Relaxed structures from a DFT study of Rh on Au's site at the intrinsic stacking fault on (111) in Au (Fm-3m)

They can include metastable forms and reference structures, such as a clean host or a free molecule. Learned potentials proposed many of the starting structures, and made any amorphous part.

A guest at one site (Au131Rh), relaxed in r2SCAN:
132
Lattice="8.7494 -5.0515 0 0 10.1029 0 0 0 26.2413" pbc="T T T"
Au 5.833 -3.368 2.365
Au 1.458 -0.841 2.367
Au 4.375 -0.842 2.366
Au 7.291 -0.842 2.365
Au 0 1.684 2.367
Au 2.916 1.684 2.367
Au 5.833 1.684 2.365
Au 1.458 4.209 2.366
Au 4.375 4.21 2.365
Au 7.291 4.21 2.366
Au 0 6.735 2.365
Au 2.917 6.735 2.365
Au 7.291 0.842 4.748
Au 4.375 5.893 4.748
Au 7.292 -4.211 4.75
Au 2.917 -1.683 4.75
Au 5.838 -1.687 4.75
Au 1.458 0.842 4.753
Au 4.374 0.841 4.75
Au 0.001 3.368 4.75
Au 2.915 3.368 4.75
Au 5.828 3.365 4.75
Au 1.458 5.899 4.75
Au -0.001 8.42 4.75
Au 4.379 -2.527 7.129
Au 7.302 -2.532 7.144
Au -0.001 0 7.137
Au 2.917 0 7.137
Au 5.836 -0.003 7.129
Au 1.458 2.527 7.137
Au 4.364 2.52 7.144
Au 7.287 2.524 7.129
Au 5.829 5.049 7.129
Au 0.001 5.056 7.129
Au 2.916 5.056 7.129
Au 1.458 7.589 7.144
Au 4.389 -0.85 9.503
Au 1.458 -0.819 9.534
Au 7.303 -0.846 9.515
Au 0.019 1.673 9.534
Au 2.897 1.673 9.534
Au 5.824 1.676 9.515
Au 8.747 1.696 9.515
Au 1.458 4.226 9.503
Au 4.363 4.206 9.515
Au 7.277 4.201 9.503
Au 2.919 6.747 9.515
Au 5.842 6.727 9.515
Au 7.329 -4.214 11.896
Au 5.835 -1.685 11.895
Au 2.901 -1.649 11.896
Rh 1.458 0.842 11.886
Au 4.337 0.837 11.896
Au 7.291 0.842 11.897
Au 0.023 3.337 11.896
Au 2.894 3.337 11.896
Au 5.831 3.366 11.895
Au 1.458 5.896 11.895
Au 4.375 5.893 11.897
Au 0.015 8.454 11.896
Au 5.845 -3.375 14.293
Au 4.393 -0.853 14.302
Au 1.458 -0.814 14.267
Au 7.304 -0.848 14.293
Au 0.025 1.67 14.267
Au 2.892 1.67 14.267
Au 5.821 1.676 14.293
Au 1.458 4.231 14.302
Au 4.362 4.203 14.293
Au 7.273 4.199 14.302
Au -0.001 6.749 14.293
Au 2.917 6.749 14.293
Au 7.295 -4.204 16.681
Au 5.829 -1.682 16.688
Au 8.747 -1.689 16.681
Au 1.458 0.842 16.681
Au 4.371 0.847 16.681
Au 7.291 0.842 16.684
Au 2.919 3.362 16.681
Au 5.836 3.37 16.688
Au 1.458 5.889 16.688
Au 4.375 5.893 16.684
Au 0.006 8.42 16.681
Au 2.91 8.42 16.681
Au 4.374 -2.526 19.068
Au 7.29 -2.525 19.069
Au 0 0 19.064
Au 2.917 0 19.064
Au 5.833 0.001 19.068
Au 1.458 2.526 19.064
Au 4.375 2.526 19.069
Au 7.292 2.526 19.068
Au 0 5.051 19.068
Au 2.917 5.051 19.068
Au 5.833 5.052 19.068
Au 1.458 7.576 19.069
Au 1.458 -0.842 21.45
Au 0 1.684 21.45
Au 2.917 1.684 21.45
Au 4.373 -0.841 21.451
Au 7.292 -0.841 21.453
Au 5.833 1.683 21.453
Au 8.749 1.684 21.453
Au 1.458 4.208 21.451
Au 4.374 4.21 21.453
Au 7.293 4.21 21.451
Au 2.917 6.735 21.453
Au 5.832 6.735 21.453
Au 7.292 -4.209 23.837
Au 2.916 -1.683 23.837
Au 5.833 -1.684 23.835
Au 1.458 0.842 23.835
Au 4.374 0.842 23.837
Au 7.291 0.842 23.839
Au 0 3.366 23.837
Au 2.916 3.366 23.837
Au 5.833 3.368 23.835
Au 1.458 5.893 23.835
Au 4.375 5.893 23.839
Au 0.001 8.42 23.837
Au 4.375 -2.525 26.221
Au 7.292 -2.526 26.222
Au 0 0 26.222
Au 2.916 0 26.222
Au 5.833 -0.001 26.221
Au 1.458 2.525 26.222
Au 4.374 2.525 26.222
Au 7.29 2.526 26.221
Au 0.001 5.052 26.221
Au 2.916 5.052 26.221
Au 5.833 5.051 26.221
Au 1.458 7.578 26.222

A guest at one site (Au131Rh), relaxed in r2SCAN:
132
Lattice="8.7494 -5.0515 0 0 10.1029 0 0 0 26.2413" pbc="T T T"
Au 5.833 -3.368 2.366
Au 1.458 -0.84 2.37
Au 4.375 -0.84 2.37
Au 7.295 -0.844 2.369
Au 0.001 1.683 2.37
Au 2.916 1.684 2.375
Au 5.832 1.683 2.37
Au 1.46 4.209 2.37
Au 4.373 4.209 2.37
Au 7.287 4.207 2.369
Au 0 6.735 2.366
Au 2.916 6.74 2.369
Au 5.837 -1.686 4.747
Au 7.295 0.839 4.747
Au 8.745 3.365 4.747
Au 1.458 5.898 4.747
Au 4.375 5.898 4.747
Au 7.287 5.891 4.747
Au 2.916 -1.672 4.763
Au 1.457 0.841 4.76
Au 4.376 0.841 4.76
Au 0.01 3.362 4.763
Au 2.916 3.369 4.76
Au 5.823 3.362 4.763
Au 4.378 -2.513 7.135
Au 7.301 -2.535 7.135
Au 5.849 -0.01 7.122
Au 7.282 2.516 7.135
Au 0.013 5.048 7.135
Au 5.82 5.048 7.135
Au 8.733 5.042 7.122
Au 2.916 5.071 7.122
Au 1.455 7.59 7.135
Au 2.916 0.022 7.157
Au 1.478 2.515 7.157
Au 4.355 2.515 7.157
Au 5.833 -3.368 9.505
Au 1.476 -0.81 9.504
Au 4.356 -0.81 9.504
Au 7.291 -0.842 9.504
Au 0.037 1.684 9.504
Rh 2.916 1.684 9.493
Au 5.796 1.684 9.504
Au 1.477 4.178 9.504
Au 4.356 4.178 9.504
Au 7.291 4.21 9.504
Au 0 6.735 9.505
Au 2.916 6.735 9.504
Au 7.303 -4.2 11.885
Au 5.819 -1.678 11.885
Au 8.729 -1.672 11.896
Au 1.483 0.856 11.859
Au 4.35 0.856 11.859
Au 7.279 0.851 11.885
Au 2.916 3.339 11.859
Au 5.853 3.379 11.896
Au 1.456 5.878 11.885
Au 4.377 5.878 11.885
Au 0.014 8.425 11.885
Au 2.916 8.396 11.896
Au 5.833 -3.368 14.292
Au 1.456 -0.836 14.288
Au 4.377 -0.836 14.288
Au 7.293 -0.843 14.295
Au 0.003 1.679 14.288
Au 2.916 1.684 14.288
Au 5.829 1.679 14.288
Au 1.464 4.209 14.288
Au 4.369 4.209 14.288
Au 7.289 4.208 14.295
Au 0 6.735 14.292
Au 2.916 6.738 14.295
Au 7.29 -4.21 16.687
Au 2.916 -1.683 16.683
Au 5.834 -1.684 16.687
Au 1.459 0.842 16.684
Au 4.374 0.842 16.684
Au 7.292 0.842 16.687
Au 0.001 3.367 16.683
Au 2.916 3.367 16.684
Au 5.832 3.367 16.683
Au 1.458 5.894 16.687
Au 4.375 5.894 16.687
Au -0.001 8.419 16.687
Au 4.375 -2.525 19.071
Au 7.292 -2.527 19.071
Au 0.001 0.001 19.069
Au 2.916 0 19.068
Au 5.832 0.001 19.069
Au 1.458 2.526 19.068
Au 4.375 2.526 19.068
Au 7.291 2.525 19.071
Au 0.001 5.051 19.071
Au 2.916 5.05 19.069
Au 5.832 5.051 19.071
Au 1.458 7.578 19.071
Au 5.833 -3.368 21.457
Au 1.459 -0.841 21.456
Au 4.374 -0.841 21.456
Au 7.291 -0.842 21.453
Au 0.001 1.684 21.456
Au 2.916 1.684 21.453
Au 5.832 1.684 21.456
Au 1.459 4.208 21.456
Au 4.374 4.208 21.456
Au 7.291 4.21 21.453
Au 0 6.735 21.457
Au 2.916 6.735 21.453
Au 7.291 -4.211 23.839
Au 2.916 -1.683 23.84
Au 5.834 -1.683 23.839
Au 1.459 0.842 23.841
Au 4.374 0.842 23.841
Au 7.291 0.841 23.839
Au 0 3.367 23.84
Au 2.916 3.367 23.841
Au 5.833 3.367 23.84
Au 1.459 5.894 23.839
Au 4.374 5.894 23.839
Au -0.001 8.42 23.839
Au 4.375 -2.525 26.224
Au 7.292 -2.526 26.224
Au 0 0 26.226
Au 2.916 0.001 26.227
Au 5.833 0 26.226
Au 1.459 2.525 26.227
Au 4.374 2.525 26.227
Au 7.291 2.525 26.224
Au 0.001 5.051 26.224
Au 2.916 5.052 26.226
Au 5.832 5.051 26.224
Au 1.458 7.578 26.224

A guest at one site (Au131Rh), relaxed in r2SCAN:
132
Lattice="8.7494 -5.0515 0 0 10.1029 0 0 0 26.2413" pbc="T T T"
Au 5.844 -3.374 2.383
Au 1.459 -0.842 2.38
Au 4.379 -0.845 2.366
Au 7.292 -0.837 2.366
Au 0 1.685 2.38
Au 2.906 1.678 2.383
Au 5.828 1.681 2.366
Au 1.458 4.215 2.366
Au 4.37 4.207 2.366
Au 7.291 4.209 2.38
Au 0 6.748 2.383
Au 2.921 6.733 2.366
Au 2.934 -1.694 4.74
Au 0 3.388 4.74
Au 5.815 3.358 4.74
Au 7.312 -4.221 4.778
Au 5.847 -1.688 4.754
Au 1.438 0.83 4.778
Au 4.365 0.832 4.754
Au 7.287 0.856 4.754
Au 2.903 3.364 4.754
Au 1.462 5.907 4.754
Au 4.385 5.883 4.754
Au 0 8.443 4.778
Au 7.31 -2.558 7.123
Au 4.375 -2.526 7.123
Rh 0 0 7.122
Au 2.88 0 7.123
Au 5.833 0 7.123
Au 1.44 2.494 7.123
Au 4.375 2.526 7.123
Au 7.31 2.558 7.123
Au 0 5.051 7.123
Au 2.916 5.051 7.123
Au 5.87 5.051 7.123
Au 1.44 7.609 7.123
Au 5.816 -3.358 9.506
Au 7.287 -0.856 9.492
Au 1.437 -0.83 9.468
Au 4.364 -0.832 9.492
Au 0 1.659 9.468
Au 2.934 1.694 9.506
Au 5.847 1.688 9.492
Au 1.462 4.196 9.492
Au 4.385 4.22 9.492
Au 7.312 4.222 9.468
Au 0 6.715 9.506
Au 2.903 6.739 9.492
Au 7.29 -4.209 11.879
Au 2.905 -1.677 11.871
Au 5.827 -1.682 11.891
Au 1.46 0.843 11.879
Au 4.379 0.846 11.891
Au 7.293 0.836 11.891
Au 0 3.354 11.871
Au 2.922 3.369 11.891
Au 5.845 3.374 11.871
Au 1.457 5.887 11.891
Au 4.37 5.898 11.891
Au 0 8.417 11.879
Au 5.833 -3.368 14.297
Au 1.457 -0.841 14.289
Au 4.374 -0.844 14.292
Au 7.293 -0.841 14.292
Au 0 1.682 14.289
Au 2.916 1.684 14.297
Au 5.831 1.686 14.292
Au 1.456 4.21 14.292
Au 4.375 4.207 14.292
Au 7.293 4.21 14.289
Au 0 6.735 14.297
Au 2.918 6.737 14.292
Au 7.291 -4.21 16.687
Au 2.915 -1.683 16.686
Au 5.834 -1.683 16.689
Au 1.458 0.842 16.687
Au 4.375 0.84 16.689
Au 7.29 0.843 16.689
Au 0 3.366 16.686
Au 2.915 3.368 16.689
Au 5.834 3.368 16.686
Au 1.459 5.894 16.689
Au 4.375 5.892 16.689
Au 0 8.419 16.687
Au 4.374 -2.526 19.071
Au 7.292 -2.527 19.074
Au 0 0 19.072
Au 2.915 0 19.074
Au 5.833 0 19.075
Au 1.458 2.525 19.074
Au 4.375 2.526 19.071
Au 7.292 2.527 19.074
Au 0 5.051 19.071
Au 2.916 5.051 19.075
Au 5.834 5.051 19.074
Au 1.458 7.578 19.074
Au 5.833 -3.368 21.458
Au 1.458 -0.841 21.46
Au 4.374 -0.843 21.457
Au 7.292 -0.842 21.457
Au 0 1.683 21.46
Au 2.916 1.684 21.458
Au 5.832 1.685 21.457
Au 1.457 4.21 21.457
Au 4.375 4.208 21.457
Au 7.292 4.21 21.46
Au 0 6.736 21.458
Au 2.917 6.736 21.457
Au 7.292 -4.21 23.846
Au 2.917 -1.684 23.845
Au 5.834 -1.684 23.843
Au 1.457 0.841 23.846
Au 4.374 0.841 23.843
Au 7.291 0.843 23.843
Au 0 3.368 23.845
Au 2.915 3.367 23.843
Au 5.833 3.368 23.845
Au 1.459 5.894 23.843
Au 4.375 5.893 23.843
Au 0 8.42 23.846
Au 4.379 -2.528 26.229
Au 7.293 -2.526 26.231
Au 0 0 26.236
Au 2.915 -0.001 26.231
Au 5.833 0 26.225
Au 1.457 2.525 26.231
Au 4.37 2.523 26.229
Au 7.291 2.527 26.231
Au 0 5.057 26.229
Au 2.916 5.051 26.225
Au 5.834 5.051 26.231
Au 1.458 7.579 26.231

A guest at one site (Au131Rh), relaxed in r2SCAN:
132
Lattice="8.7494 -5.0515 0 0 10.1029 0 0 0 26.2413" pbc="T T T"
Au 2.916 0.024 0.016
Au 1.479 2.514 0.016
Au 4.354 2.514 0.016
Au 5.833 -3.368 2.36
Au 1.476 -0.81 2.361
Au 4.356 -0.81 2.361
Au 7.291 -0.842 2.361
Au 0.037 1.684 2.361
Rh 2.916 1.684 2.361
Au 5.796 1.684 2.361
Au 1.477 4.178 2.361
Au 4.356 4.178 2.361
Au 7.291 4.21 2.361
Au 0 6.735 2.36
Au 2.916 6.735 2.361
Au 7.301 -4.2 4.73
Au 5.819 -1.68 4.73
Au 8.732 -1.674 4.744
Au 1.479 0.854 4.706
Au 4.354 0.854 4.706
Au 7.281 0.852 4.73
Au 2.916 3.344 4.706
Au 5.85 3.378 4.744
Au 1.455 5.88 4.73
Au 4.378 5.88 4.73
Au 0.014 8.423 4.73
Au 2.916 8.399 4.744
Au 7.287 -2.523 7.118
Au 0.011 0.006 7.1
Au 2.916 -0.001 7.104
Au 5.822 0.006 7.1
Au 8.745 0.002 7.118
Au 1.458 2.526 7.104
Au 4.375 2.526 7.104
Au 7.295 2.529 7.118
Au 2.916 5.039 7.1
Au 5.838 5.054 7.118
Au 1.458 7.572 7.118
Au 4.374 7.572 7.118
Au 5.833 -3.368 9.499
Au 1.46 -0.841 9.494
Au 4.373 -0.841 9.494
Au 7.287 -0.839 9.495
Au 0.002 1.684 9.494
Au 2.916 1.684 9.489
Au 5.831 1.684 9.494
Au 1.458 4.208 9.494
Au 4.375 4.208 9.494
Au 7.296 4.212 9.495
Au 0 6.735 9.499
Au 2.916 6.73 9.495
Au 7.291 -4.21 11.891
Au 2.916 -1.684 11.888
Au 5.833 -1.684 11.891
Au 1.459 0.842 11.889
Au 4.374 0.842 11.889
Au 7.291 0.841 11.891
Au 0 3.368 11.888
Au 2.916 3.367 11.889
Au 5.833 3.368 11.888
Au 1.458 5.894 11.891
Au 4.374 5.894 11.891
Au -0.001 8.419 11.891
Au 5.833 -3.368 14.303
Au 1.459 -0.841 14.3
Au 4.374 -0.841 14.3
Au 7.29 -0.841 14.299
Au 0.001 1.684 14.3
Au 2.916 1.684 14.3
Au 5.832 1.684 14.3
Au 1.458 4.208 14.3
Au 4.375 4.208 14.3
Au 7.292 4.21 14.299
Au 0 6.735 14.303
Au 2.916 6.734 14.299
Au 7.292 -4.21 16.695
Au 2.916 -1.683 16.696
Au 5.833 -1.683 16.695
Au 1.459 0.842 16.697
Au 4.374 0.842 16.697
Au 7.291 0.841 16.695
Au 0.001 3.367 16.696
Au 2.916 3.367 16.697
Au 5.832 3.367 16.696
Au 1.459 5.893 16.695
Au 4.374 5.893 16.695
Au 0 8.42 16.695
Au 4.375 -2.525 19.079
Au 7.292 -2.527 19.079
Au 0 0 19.082
Au 2.916 0.001 19.083
Au 5.833 0 19.082
Au 1.459 2.525 19.083
Au 4.374 2.525 19.083
Au 7.29 2.525 19.079
Au 0.001 5.051 19.079
Au 2.916 5.052 19.082
Au 5.832 5.051 19.079
Au 1.458 7.578 19.079
Au 5.833 -3.368 21.462
Au 1.458 -0.84 21.467
Au 4.375 -0.84 21.467
Au 7.296 -0.845 21.465
Au 0.001 1.683 21.467
Au 2.916 1.684 21.473
Au 5.832 1.683 21.467
Au 1.46 4.209 21.467
Au 4.373 4.209 21.467
Au 7.286 4.207 21.465
Au 0 6.735 21.462
Au 2.916 6.741 21.465
Au 5.838 -1.686 23.843
Au 7.296 0.839 23.843
Au 8.744 3.365 23.843
Au 1.459 5.899 23.843
Au 4.374 5.899 23.843
Au 7.287 5.89 23.843
Au 2.916 -1.671 23.861
Au 1.458 0.842 23.858
Au 4.375 0.842 23.858
Au 0.011 3.361 23.861
Au 2.916 3.368 23.858
Au 5.822 3.361 23.861
Au 4.378 -2.512 26.232
Au 7.301 -2.536 26.232
Au 5.851 -0.01 26.218
Au 7.281 2.516 26.232
Au 0.014 5.048 26.232
Au 5.819 5.048 26.232
Au 8.732 5.041 26.218
Au 2.916 5.072 26.218
Au 1.455 7.591 26.232

A guest at one site (Au131Rh), relaxed in r2SCAN:
132
Lattice="8.7494 -5.0515 0 0 10.1029 0 0 0 26.2413" pbc="T T T"
Au 7.288 -0.856 2.349
Au 1.438 -0.83 2.324
Au 4.365 -0.832 2.349
Au 0 1.66 2.324
Au 5.847 1.688 2.349
Au 1.462 4.196 2.349
Au 4.385 4.22 2.349
Au 7.312 4.221 2.324
Au 2.903 6.739 2.349
Au 5.815 -3.358 2.362
Au 2.934 1.694 2.362
Au 0 6.715 2.362
Au 7.291 -4.209 4.723
Au 2.906 -1.678 4.719
Au 5.828 -1.681 4.737
Au 1.459 0.842 4.723
Au 4.379 0.845 4.737
Au 7.292 0.837 4.737
Au 0 3.355 4.719
Au 2.921 3.37 4.737
Au 5.844 3.374 4.719
Au 1.458 5.888 4.737
Au 4.37 5.896 4.737
Au 0 8.418 4.723
Au 4.37 -2.523 7.115
Au 7.291 -2.527 7.113
Au 0 0 7.108
Au 2.915 0.001 7.113
Au 5.833 0 7.118
Au 1.458 2.524 7.113
Au 4.379 2.528 7.115
Au 7.293 2.527 7.113
Au 0 5.046 7.115
Au 2.916 5.051 7.118
Au 5.834 5.052 7.113
Au 1.457 7.578 7.113
Au 5.833 -3.368 9.498
Au 1.457 -0.841 9.497
Au 4.374 -0.841 9.5
Au 7.291 -0.843 9.5
Au 0 1.683 9.497
Au 2.916 1.684 9.498
Au 5.834 1.684 9.5
Au 1.459 4.209 9.5
Au 4.375 4.21 9.5
Au 7.292 4.21 9.497
Au 0 6.735 9.498
Au 2.916 6.735 9.5
Au 7.292 -4.21 11.894
Au 2.916 -1.684 11.893
Au 5.833 -1.685 11.895
Au 1.458 0.842 11.894
Au 4.374 0.843 11.895
Au 7.292 0.842 11.895
Au 0 3.368 11.893
Au 2.917 3.367 11.895
Au 5.833 3.368 11.893
Au 1.457 5.894 11.895
Au 4.375 5.894 11.895
Au 0 8.42 11.894
Au 5.833 -3.368 14.305
Au 1.458 -0.842 14.304
Au 4.374 -0.843 14.303
Au 7.292 -0.842 14.303
Au 0 1.683 14.304
Au 2.916 1.684 14.305
Au 5.833 1.685 14.303
Au 1.457 4.209 14.303
Au 4.375 4.209 14.303
Au 7.292 4.21 14.304
Au 0 6.735 14.305
Au 2.917 6.736 14.303
Au 7.292 -4.21 16.701
Au 2.916 -1.684 16.701
Au 5.834 -1.684 16.699
Au 1.457 0.841 16.701
Au 4.374 0.841 16.699
Au 7.291 0.843 16.699
Au 0 3.367 16.701
Au 2.916 3.368 16.699
Au 5.833 3.368 16.701
Au 1.459 5.894 16.699
Au 4.375 5.893 16.699
Au 0 8.42 16.701
Au 4.379 -2.528 19.084
Au 7.293 -2.527 19.086
Au 0 0 19.091
Au 2.915 -0.001 19.086
Au 5.833 0 19.081
Au 1.457 2.525 19.086
Au 4.37 2.523 19.084
Au 7.291 2.527 19.086
Au 0 5.057 19.084
Au 2.916 5.051 19.081
Au 5.834 5.051 19.086
Au 1.458 7.579 19.086
Au 5.844 -3.374 21.479
Au 1.459 -0.842 21.476
Au 4.379 -0.845 21.462
Au 7.292 -0.837 21.462
Au 0 1.685 21.476
Au 2.906 1.678 21.479
Au 5.828 1.681 21.462
Au 1.458 4.215 21.462
Au 4.37 4.207 21.462
Au 7.291 4.209 21.476
Au 0 6.748 21.479
Au 2.921 6.733 21.462
Au 2.934 -1.694 23.836
Au 5.847 -1.688 23.85
Au 4.365 0.832 23.85
Au 7.288 0.856 23.85
Au 0 3.388 23.836
Au 2.903 3.364 23.85
Au 5.815 3.358 23.836
Au 1.462 5.907 23.85
Au 4.385 5.883 23.85
Au 7.312 -4.221 23.874
Au 1.438 0.83 23.874
Au 0 8.443 23.874
Au 7.309 -2.557 26.22
Au 4.375 -2.526 26.22
Rh 0 0 26.22
Au 2.88 0 26.22
Au 5.833 0 26.22
Au 1.44 2.494 26.22
Au 4.375 2.526 26.22
Au 7.309 2.557 26.22
Au 0 5.051 26.22
Au 2.916 5.051 26.22
Au 5.869 5.051 26.22
Au 1.44 7.609 26.22
